Relaxed structures from a DFT study of the recoil ejection of F from the surface of initially bare W(110), then modified (added F: 1.2 per nm²)

They can include metastable forms, forms that only their symmetry keeps from distorting, and reference structures, such as a clean host or a free molecule. Many lattices were held, and may come from another functional. Learned potentials proposed many of the starting structures, and made any amorphous part.

A slab (1 F and 60 W atoms), relaxed in r2SCAN with the first 24 atoms held:
61
Lattice="10.4849 0 0 -3.8127 8.0879 0 0 0 24.6" pbc="T T F"
W 1.43 0.674 2
W 6.672 0.674 2
W -0.953 2.022 2
W 4.289 2.022 2
W 1.906 3.37 2
W 7.149 3.37 2
W -0.477 4.718 2
W 4.766 4.718 2
W -2.86 6.066 2
W 2.383 6.066 2
W 0 7.414 2
W 5.242 7.414 2
W 0 0 4.235
W 5.242 0 4.235
W 2.86 1.348 4.235
W 8.102 1.348 4.235
W 0.477 2.696 4.235
W 5.719 2.696 4.235
W -1.906 4.044 4.235
W 3.336 4.044 4.235
W 0.953 5.392 4.235
W 6.196 5.392 4.235
W -1.43 6.74 4.235
W 3.813 6.74 4.235
W 1.43 0.671 6.467
W 6.677 0.675 6.469
W -0.951 2.019 6.465
W 4.287 2.025 6.465
W 1.905 3.373 6.467
W 7.144 3.369 6.469
W -0.48 4.716 6.462
W 4.767 4.72 6.472
W -2.859 6.064 6.469
W 2.382 6.068 6.469
W 0.003 7.416 6.462
W 5.242 7.411 6.472
W 5.236 0.01 8.697
W 10.481 0.005 8.709
W 8.108 1.337 8.702
W 2.86 1.351 8.699
W 0.476 2.692 8.699
W 5.713 2.707 8.702
W -1.9 4.034 8.697
W 3.34 4.039 8.709
W 0.954 5.392 8.706
W 6.188 5.399 8.722
W -1.431 6.74 8.706
W 3.82 6.733 8.722
W 1.432 0.679 10.845
W 6.663 0.667 10.835
W 1.904 3.365 10.845
W 7.157 3.377 10.835
W -0.48 4.693 10.841
W -2.791 6.074 10.816
W 2.314 6.058 10.816
W 0.003 7.439 10.841
W 9.528 1.981 10.855
W 4.293 2.063 10.855
W 4.81 4.697 10.92
W 5.198 7.435 10.92
F 5.004 6.068 12.538
